Relaxed surfaces of LaFSe (P63/mmc)

Miller indices refer to the conventional cell with roughly a = 4.2 Å, c = 8.2 Å. A slab's termination, or an adsorbate's site, needn't be the most stable one. Unless it was free, the lattice is the bulk crystal's, which may come from another functional.

A (10-10) slab (8 F, 8 La and 8 Se atoms), relaxed in r2SCAN:
24
Lattice="4.2229 0 0 0 8.247 0 0 0 31.4877" pbc="T T F"
F 2.111 6.185 7.901
La 0 6.185 9.117
Se 2.111 0.037 10.249
Se 2.111 4.087 10.249
La 0 2.062 11.491
F 0 6.185 11.469
F 2.111 2.062 12.714
La 2.111 6.185 12.688
Se 0 0.005 13.909
Se 0 4.119 13.909
La 2.111 2.062 15.138
F 2.111 6.185 15.133
La 0 6.185 16.35
F 0 2.062 16.355
Se 2.111 4.128 17.579
Se 2.111 8.242 17.579
La 0 2.062 18.8
F 0 6.185 18.773
F 2.111 2.062 20.019
La 2.111 6.185 19.997
Se 0 4.16 21.238
Se 0 8.21 21.238
La 2.111 2.062 22.371
F 0 2.062 23.586

A (10-11) slab (20 F, 20 La and 20 Se atoms), relaxed in r2SCAN:
60
Lattice="8.4458 0 0 2.1115 9.0215 0 0 0 32.3559" pbc="T T F"
Se 8.452 0.174 8.015
F 4.321 6.592 8.146
F 8.306 6.663 8.147
La 2.097 6.414 9.133
F 4.222 0.499 9.281
La 6.325 6.192 9.257
Se 4.239 3.74 9.521
Se 8.45 3.841 9.493
La 2.034 1.467 9.724
La 6.414 1.461 9.729
F 8.448 1.01 11.024
Se 4.28 7.668 11.195
Se 8.39 7.661 11.208
F 2.113 5.315 11.387
F 6.342 5.228 11.467
La 4.202 4.681 12.486
La 8.477 4.69 12.477
Se 2.22 2.273 12.77
Se 6.219 2.257 12.779
La 2.109 8.947 13.131
La 6.336 8.882 13.243
F 4.202 8.429 14.283
F 8.467 8.438 14.293
Se 2.099 6.052 14.503
Se 6.348 6.06 14.55
F 8.447 3.62 14.681
F 4.221 3.702 14.77
La 2.118 3.209 15.857
La 6.327 3.198 15.851
Se 4.216 0.794 16.188
Se 8.453 0.814 16.168
La 4.216 7.421 16.499
La 8.454 7.433 16.505
F 2.113 6.928 17.586
F 6.334 7.01 17.675
Se 8.433 4.57 17.806
Se 4.235 4.578 17.853
F 2.132 2.202 18.073
F 6.313 2.193 18.063
La 8.444 1.748 19.113
La 4.226 1.683 19.225
Se 4.115 8.358 19.586
Se 8.561 8.373 19.577
La 2.133 5.949 19.87
La 6.303 5.94 19.879
F 8.439 5.402 20.889
F 4.221 5.315 20.969
Se 6.39 2.969 21.148
Se 2.054 2.962 21.161
F 4.221 0.599 21.332
La 2.189 0.142 22.632
La 6.254 0.147 22.627
Se 2.095 6.89 22.835
Se 6.33 6.79 22.863
F 8.447 1.11 23.075
La 8.455 4.438 23.099
La 4.238 4.217 23.223
F 2.013 4.038 24.209
F 6.474 3.967 24.209
Se 4.217 1.435 24.341

A (10-13) slab (20 F, 20 La and 20 Se atoms), relaxed in r2SCAN:
60
Lattice="8.4458 0 0 2.1115 13.7254 0 0 0 26.6272" pbc="T T F"
F 8.445 5.715 7.836
Se 8.446 2.688 7.88
F 4.223 4.525 7.9
La 1.976 4.822 8.71
La 6.469 4.82 8.711
Se 2.152 7.901 9.023
Se 6.296 7.901 9.021
La 6.336 11.038 9.473
La 2.112 11.057 9.467
F 4.217 10.092 9.623
F 8.455 10.062 9.592
Se 4.253 13.222 9.916
Se 8.419 13.213 9.916
F 2.315 2.713 10
F 6.13 2.71 10
La 8.448 1.777 10.635
La 4.222 1.783 11.035
Se 8.447 4.882 11.127
Se 4.222 4.94 11.182
La 4.225 8.028 11.199
La 8.446 8.028 11.172
F 2.092 7.112 12.109
F 6.356 7.105 12.098
Se 2.102 10.321 12.221
Se 6.344 10.322 12.226
F 2.112 13.544 12.266
F 6.334 13.528 12.381
La 4.191 12.614 13.121
La 8.478 12.614 13.123
Se 2.111 2.032 13.314
Se 6.334 2.032 13.314
La 2.144 5.175 13.506
La 6.303 5.175 13.505
F 8.446 4.261 14.246
F 4.223 4.246 14.361
Se 4.233 7.468 14.406
Se 8.436 7.468 14.401
F 4.243 10.678 14.518
F 8.425 10.684 14.529
La 2.109 9.761 15.428
Se 2.113 12.849 15.445
La 6.334 9.761 15.455
Se 6.333 12.908 15.5
La 8.447 2.281 15.592
La 4.221 2.287 15.992
F 1.908 1.35 16.627
F 6.538 1.354 16.627
Se 2.081 4.567 16.711
Se 6.362 4.576 16.711
F 2.118 7.697 17.004
F 6.326 7.728 17.035
La 4.222 6.732 17.16
La 8.444 6.752 17.154
Se 4.183 9.888 17.604
Se 8.484 9.888 17.606
La 4.358 12.967 17.917
La 8.311 12.969 17.916
Se 4.223 1.376 18.748
F 2.112 13.264 18.727
F 6.336 12.074 18.791

A (11-24) slab (14 F, 14 La and 14 Se atoms), relaxed in r2SCAN:
42
Lattice="7.3143 0 0 0 11.8045 0 0 0 24.4908" pbc="T T F"
F 1.321 2.762 7.737
F 5.993 8.665 7.737
Se 7.235 5.87 7.875
Se 0.079 11.772 7.875
La 6.378 3.051 8.099
La 0.937 8.953 8.099
F 4.816 1.399 9.01
F 2.498 7.301 9.01
La 2.391 1.393 9.338
Se 3.791 4.355 9.317
La 4.924 7.295 9.338
Se 3.523 10.257 9.317
La 1.3 5.784 10.63
La 6.014 11.686 10.63
Se 0.033 2.853 10.794
Se 7.281 8.755 10.794
F 6.172 5.848 10.865
F 1.142 11.75 10.865
Se 3.657 1.37 12.245
F 2.411 4.321 12.245
La 4.868 4.321 12.245
Se 3.657 7.272 12.245
La 2.446 10.223 12.245
F 4.903 10.223 12.245
F 6.172 2.795 13.626
F 1.142 8.697 13.626
Se 0.033 5.79 13.697
Se 7.281 11.692 13.697
La 1.3 2.859 13.861
La 6.014 8.761 13.861
La 4.924 1.347 15.153
Se 3.791 4.287 15.174
La 2.391 7.25 15.153
Se 3.523 10.19 15.174
F 2.498 1.341 15.481
F 4.816 7.243 15.481
La 6.378 5.591 16.392
La 0.937 11.494 16.392
Se 7.235 2.772 16.616
Se 0.079 8.675 16.616
F 1.321 5.88 16.754
F 5.993 11.782 16.754
